Relaxed structures from a DFT study of Al(CH3) adsorbed on Al-terminated RuAl(100)

They can include metastable forms and reference structures, such as a clean host or a free molecule. Learned potentials proposed many of the starting structures, and made any amorphous part.

A slab (Al49CH3Ru36), relaxed in rev-vdW-DF2 with the first 48 atoms held:
89
Lattice="10.7907 0 0 -4.1503 9.9606 0 0 0 25" pbc="T T F"
Al 0 0 6
Al 4.15 0.83 6
Al 8.3 1.66 6
Al 1.66 2.49 6
Al 5.81 3.32 6
Al -0.83 4.15 6
Al 3.32 4.98 6
Al 7.471 5.81 6
Al 0.83 6.64 6
Al 4.98 7.471 6
Al -1.66 8.3 6
Al 2.49 9.131 6
Ru 2.075 0.415 7.496
Ru 6.225 1.245 7.496
Ru -0.415 2.075 7.496
Ru 3.735 2.905 7.496
Ru 7.886 3.735 7.496
Ru 1.245 4.565 7.496
Ru 5.395 5.395 7.496
Ru -1.245 6.225 7.496
Ru 2.905 7.056 7.496
Ru 7.055 7.886 7.496
Ru 0.415 8.716 7.496
Ru 4.565 9.546 7.496
Al 0 0 8.993
Al 4.15 0.83 8.993
Al 8.3 1.66 8.993
Al 1.66 2.49 8.993
Al 5.81 3.32 8.993
Al -0.83 4.15 8.993
Al 3.32 4.98 8.993
Al 7.471 5.81 8.993
Al 0.83 6.64 8.993
Al 4.98 7.471 8.993
Al -1.66 8.3 8.993
Al 2.49 9.131 8.993
Ru 2.075 0.415 10.489
Ru 6.225 1.245 10.489
Ru -0.415 2.075 10.489
Ru 3.735 2.905 10.489
Ru 7.886 3.735 10.489
Ru 1.245 4.565 10.489
Ru 5.395 5.395 10.489
Ru -1.245 6.225 10.489
Ru 2.905 7.056 10.489
Ru 7.055 7.886 10.489
Ru 0.415 8.716 10.489
Ru 4.565 9.546 10.489
Al 0.011 0.004 11.973
Al 4.154 0.821 11.982
Al 8.294 1.658 11.973
Al 1.662 2.487 11.98
Al 5.808 3.313 11.979
Al -0.833 4.147 11.966
Al 3.32 4.97 11.971
Al 7.472 5.809 11.964
Al 0.83 6.656 11.967
Al 4.975 7.478 11.963
Al -1.657 8.31 11.974
Al 2.489 9.129 11.978
Ru 2.091 0.433 13.549
Ru 6.213 1.251 13.543
Ru -0.412 2.079 13.531
Ru 3.738 2.875 13.507
Ru 7.878 3.734 13.533
Ru 1.25 4.572 13.498
Ru 5.387 5.395 13.493
Ru -1.248 6.223 13.523
Ru 2.91 7.036 13.548
Ru 7.053 7.885 13.524
Ru 4.575 9.547 13.532
Ru 0.415 8.728 13.554
Al 0.018 0.008 14.793
Al 8.29 1.663 14.794
Al -0.82 4.152 14.786
Al 3.327 4.955 14.841
Al 7.454 5.805 14.783
Al 0.824 6.639 14.79
Al 4.987 7.461 14.791
Al -1.666 8.301 14.783
Al 2.501 9.13 14.783
Al 4.161 0.818 14.945
Al 1.644 2.526 14.882
Al 5.798 3.352 14.871
Al 3.704 2.89 16.624
H 0.254 9.808 16.862
C 4.17 0.874 17.229
H 3.29 0.723 17.874
H 5.038 1.127 17.859

A slab (Al49CH3Ru36), relaxed in rev-vdW-DF2 with the first 48 atoms held:
89
Lattice="10.7907 0 0 -4.1503 9.9606 0 0 0 25" pbc="T T F"
Al 0 0 6
Al 4.15 0.83 6
Al 8.3 1.66 6
Al 1.66 2.49 6
Al 5.81 3.32 6
Al -0.83 4.15 6
Al 3.32 4.98 6
Al 7.471 5.81 6
Al 0.83 6.64 6
Al 4.98 7.471 6
Al -1.66 8.3 6
Al 2.49 9.131 6
Ru 2.075 0.415 7.496
Ru 6.225 1.245 7.496
Ru -0.415 2.075 7.496
Ru 3.735 2.905 7.496
Ru 7.886 3.735 7.496
Ru 1.245 4.565 7.496
Ru 5.395 5.395 7.496
Ru -1.245 6.225 7.496
Ru 2.905 7.056 7.496
Ru 7.055 7.886 7.496
Ru 0.415 8.716 7.496
Ru 4.565 9.546 7.496
Al 0 0 8.993
Al 4.15 0.83 8.993
Al 8.3 1.66 8.993
Al 1.66 2.49 8.993
Al 5.81 3.32 8.993
Al -0.83 4.15 8.993
Al 3.32 4.98 8.993
Al 7.471 5.81 8.993
Al 0.83 6.64 8.993
Al 4.98 7.471 8.993
Al -1.66 8.3 8.993
Al 2.49 9.131 8.993
Ru 2.075 0.415 10.489
Ru 6.225 1.245 10.489
Ru -0.415 2.075 10.489
Ru 3.735 2.905 10.489
Ru 7.886 3.735 10.489
Ru 1.245 4.565 10.489
Ru 5.395 5.395 10.489
Ru -1.245 6.225 10.489
Ru 2.905 7.056 10.489
Ru 7.055 7.886 10.489
Ru 0.415 8.716 10.489
Ru 4.565 9.546 10.489
Al 0.01 0.004 11.972
Al 4.154 0.821 11.982
Al 8.293 1.658 11.973
Al 1.662 2.487 11.979
Al 5.808 3.312 11.979
Al -0.833 4.147 11.965
Al 3.321 4.97 11.971
Al 7.472 5.809 11.964
Al 0.829 6.657 11.967
Al 4.974 7.478 11.964
Al -1.657 8.31 11.974
Al 2.49 9.128 11.979
Ru 2.091 0.432 13.547
Ru 6.213 1.25 13.544
Ru -0.413 2.079 13.53
Ru 3.739 2.876 13.509
Ru 7.879 3.735 13.531
Ru 1.25 4.573 13.496
Ru 5.386 5.394 13.493
Ru -1.249 6.223 13.525
Ru 2.909 7.035 13.55
Ru 7.053 7.885 13.524
Ru 4.575 9.547 13.533
Ru 0.415 8.729 13.555
Al 0.018 0.008 14.793
Al 8.291 1.663 14.794
Al -0.819 4.152 14.785
Al 3.324 4.955 14.845
Al 7.453 5.805 14.782
Al 0.823 6.639 14.79
Al 4.987 7.46 14.791
Al -1.667 8.301 14.783
Al 2.501 9.129 14.784
Al 4.157 0.82 14.945
Al 1.645 2.527 14.875
Al 5.804 3.352 14.87
Al 3.725 2.903 16.619
H 0.224 9.814 16.866
C 4.158 0.884 17.233
H 3.27 0.749 17.871
H 5.026 1.12 17.869

A slab (Al49CH3Ru36), relaxed in rev-vdW-DF2 with the first 48 atoms held:
89
Lattice="10.7907 0 0 -4.1503 9.9606 0 0 0 25" pbc="T T F"
Al 0 0 6
Al 4.15 0.83 6
Al 8.3 1.66 6
Al 1.66 2.49 6
Al 5.81 3.32 6
Al -0.83 4.15 6
Al 3.32 4.98 6
Al 7.471 5.81 6
Al 0.83 6.64 6
Al 4.98 7.471 6
Al -1.66 8.3 6
Al 2.49 9.131 6
Ru 2.075 0.415 7.496
Ru 6.225 1.245 7.496
Ru -0.415 2.075 7.496
Ru 3.735 2.905 7.496
Ru 7.886 3.735 7.496
Ru 1.245 4.565 7.496
Ru 5.395 5.395 7.496
Ru -1.245 6.225 7.496
Ru 2.905 7.056 7.496
Ru 7.055 7.886 7.496
Ru 0.415 8.716 7.496
Ru 4.565 9.546 7.496
Al 0 0 8.993
Al 4.15 0.83 8.993
Al 8.3 1.66 8.993
Al 1.66 2.49 8.993
Al 5.81 3.32 8.993
Al -0.83 4.15 8.993
Al 3.32 4.98 8.993
Al 7.471 5.81 8.993
Al 0.83 6.64 8.993
Al 4.98 7.471 8.993
Al -1.66 8.3 8.993
Al 2.49 9.131 8.993
Ru 2.075 0.415 10.489
Ru 6.225 1.245 10.489
Ru -0.415 2.075 10.489
Ru 3.735 2.905 10.489
Ru 7.886 3.735 10.489
Ru 1.245 4.565 10.489
Ru 5.395 5.395 10.489
Ru -1.245 6.225 10.489
Ru 2.905 7.056 10.489
Ru 7.055 7.886 10.489
Ru 0.415 8.716 10.489
Ru 4.565 9.546 10.489
Al 4.151 0.828 11.975
Al 8.294 1.661 11.966
Al 1.663 2.49 11.965
Al 5.814 3.32 11.972
Al -0.831 4.152 11.965
Al 3.322 4.976 11.979
Al 7.468 5.811 11.975
Al 0.826 6.64 11.979
Al 4.988 7.466 11.966
Al -1.661 8.304 11.972
Al 2.483 9.136 11.966
Al -4.147 9.955 11.966
Ru 2.075 0.424 13.536
Ru 6.224 1.242 13.548
Ru -0.419 2.07 13.509
Ru 3.733 2.917 13.529
Ru 7.894 3.738 13.536
Ru 1.244 4.563 13.5
Ru 5.383 5.391 13.545
Ru -1.233 6.228 13.528
Ru 2.897 7.044 13.484
Ru 7.053 7.883 13.548
Ru 0.416 8.701 13.546
Ru 4.564 9.544 13.518
Al 10.785 0.008 14.794
Al 4.146 0.828 14.792
Al 8.31 1.658 14.794
Al 1.652 2.503 14.79
Al 5.816 3.324 14.797
Al -0.815 4.148 14.79
Al 7.471 5.806 14.792
Al 4.949 7.468 14.784
Al -1.659 8.307 14.797
Al 2.5 9.101 14.784
Al 3.327 5.011 14.932
Al 0.855 6.657 14.935
Al 1.409 4.809 16.712
H 0.924 2.422 17.781
H -0.564 3.393 17.794
C 0.531 3.444 17.91
H 0.739 3.748 18.949

A slab (Al49CH3Ru36), relaxed in rev-vdW-DF2 with the first 48 atoms held:
89
Lattice="10.7907 0 0 -4.1503 9.9606 0 0 0 25" pbc="T T F"
Al 0 0 6
Al 4.15 0.83 6
Al 8.3 1.66 6
Al 1.66 2.49 6
Al 5.81 3.32 6
Al -0.83 4.15 6
Al 3.32 4.98 6
Al 7.471 5.81 6
Al 0.83 6.64 6
Al 4.98 7.471 6
Al -1.66 8.3 6
Al 2.49 9.131 6
Ru 2.075 0.415 7.496
Ru 6.225 1.245 7.496
Ru -0.415 2.075 7.496
Ru 3.735 2.905 7.496
Ru 7.886 3.735 7.496
Ru 1.245 4.565 7.496
Ru 5.395 5.395 7.496
Ru -1.245 6.225 7.496
Ru 2.905 7.056 7.496
Ru 7.055 7.886 7.496
Ru 0.415 8.716 7.496
Ru 4.565 9.546 7.496
Al 0 0 8.993
Al 4.15 0.83 8.993
Al 8.3 1.66 8.993
Al 1.66 2.49 8.993
Al 5.81 3.32 8.993
Al -0.83 4.15 8.993
Al 3.32 4.98 8.993
Al 7.471 5.81 8.993
Al 0.83 6.64 8.993
Al 4.98 7.471 8.993
Al -1.66 8.3 8.993
Al 2.49 9.131 8.993
Ru 2.075 0.415 10.489
Ru 6.225 1.245 10.489
Ru -0.415 2.075 10.489
Ru 3.735 2.905 10.489
Ru 7.886 3.735 10.489
Ru 1.245 4.565 10.489
Ru 5.395 5.395 10.489
Ru -1.245 6.225 10.489
Ru 2.905 7.056 10.489
Ru 7.055 7.886 10.489
Ru 0.415 8.716 10.489
Ru 4.565 9.546 10.489
Al 4.149 0.829 11.978
Al 8.295 1.655 11.979
Al 1.669 2.488 11.963
Al 5.811 3.314 11.973
Al -0.832 4.152 11.964
Al 3.319 4.992 11.973
Al 7.469 5.806 11.966
Al 0.838 6.647 11.974
Al 4.977 7.471 11.98
Al -1.646 8.306 11.967
Al 2.48 9.13 11.982
Al 6.631 9.957 11.971
Ru 2.056 0.412 13.548
Ru 6.235 1.236 13.543
Ru -0.412 2.068 13.493
Ru 3.733 2.914 13.532
Ru 7.888 3.728 13.534
Ru 1.245 4.562 13.524
Ru 5.398 5.399 13.531
Ru -1.246 6.221 13.524
Ru 2.916 7.077 13.55
Ru 7.06 7.893 13.497
Ru 4.537 9.537 13.507
Ru 0.426 8.72 13.554
Al 4.145 0.84 14.784
Al 1.649 2.492 14.791
Al 5.817 3.312 14.794
Al -0.828 4.134 14.783
Al 3.321 5 14.794
Al 7.468 5.821 14.786
Al 0.833 6.635 14.783
Al -1.66 8.294 14.79
Al 6.615 9.957 14.841
Al 8.335 1.66 14.87
Al 5.021 7.468 14.883
Al 2.475 9.136 14.944
Al 4.566 9.51 16.621
H 1.491 8.985 16.858
C 2.527 9.164 17.228
H 6.574 0.101 17.86
H 2.727 8.292 17.872
